Relaxed surfaces of Sc3NiC4 (Immm)

Miller indices refer to the conventional cell with roughly a = 3.4 Å, b = 4.4 Å, c = 11.9 Å. A slab's termination, or an adsorbate's site, needn't be the most stable one. Unless it was free, the lattice is the bulk crystal's, which may come from another functional.

A (112) slab with N added as an adsorbate (12 C, 1 N, 3 Ni and 9 Sc atoms), relaxed in RPBE with the first 13 atoms held:
25
Lattice="5.61 0 0 -0.6538 6.5883 0 0 0 21.9354" pbc="T T F"
C 4.873 1.449 6.55
Sc 2.722 1.968 6.947
C 0.494 1.03 6.954
Sc 3.732 5.958 7.25
Ni 0.981 5.965 7.357
C 2.092 4.241 7.47
Sc -0.062 3.372 7.565
C 3.309 3.869 8.148
C 2.956 0.491 8.686
Sc 0.638 0.896 9.4
C 3.996 0.063 9.583
Sc 1.729 4.894 9.718
Ni 4.534 4.894 9.718
C 0.083 3.119 9.877
Sc 3.47 2.305 10.031
C 1.121 2.67 10.795
C 0.155 5.9 11.299
C 1.43 5.554 11.936
Sc 3.583 6.361 11.858
Ni 2.431 3.831 12.081
Sc -0.271 3.85 12.136
Sc 1.488 1.14 12.5
C 3.555 2.255 12.488
C 4.494 1.708 13.272
N 5.382 1.02 13.822

A (112) slab with N added as an adsorbate (12 C, 1 N, 3 Ni and 9 Sc atoms), relaxed in RPBE with the first 13 atoms held:
25
Lattice="5.61 0 0 -0.6538 6.5883 0 0 0 21.9354" pbc="T T F"
C 4.873 1.449 6.55
Sc 2.722 1.968 6.947
C 0.494 1.03 6.954
Sc 3.732 5.958 7.25
Ni 0.981 5.965 7.357
C 2.092 4.241 7.47
Sc -0.062 3.372 7.565
C 3.309 3.869 8.148
C 2.956 0.491 8.686
Sc 0.638 0.896 9.4
C 3.996 0.063 9.583
Sc 1.729 4.894 9.718
Ni 4.534 4.894 9.718
C 0.084 3.158 9.93
Sc 3.477 2.285 10.063
C 1.197 2.774 10.762
C 0.095 5.961 11.13
C 1.292 5.752 11.784
Sc 3.444 6.335 11.99
Ni 2.452 3.775 12.156
Sc -0.327 3.922 12.373
Sc 1.322 1.234 12.478
C 3.521 2.024 12.562
C 4.784 1.758 12.862
N 3.677 4.721 13.167

A (112) slab (12 C, 3 Ni and 9 Sc atoms), relaxed in RPBE with the first 13 atoms held:
24
Lattice="5.61 0 0 -0.6538 6.5883 0 0 0 21.9354" pbc="T T F"
C 4.873 1.449 6.55
Sc 2.722 1.968 6.947
C 0.494 1.03 6.954
Sc 3.732 5.958 7.25
Ni 0.981 5.965 7.357
C 2.092 4.241 7.47
Sc -0.062 3.372 7.565
C 3.309 3.869 8.148
C 2.956 0.491 8.686
Sc 0.638 0.896 9.4
C 3.996 0.063 9.583
Sc 1.729 4.894 9.718
Ni 4.534 4.894 9.718
C 0.116 3.138 9.852
Sc 3.473 2.305 10.035
C 1.156 2.71 10.749
C 0.15 5.919 11.292
Sc 3.52 6.417 11.87
C 1.368 5.545 11.969
Ni 2.476 3.826 12.08
Sc -0.273 3.831 12.186
Sc 1.392 1.234 12.49
C 3.617 2.176 12.485
C 4.847 1.754 12.885
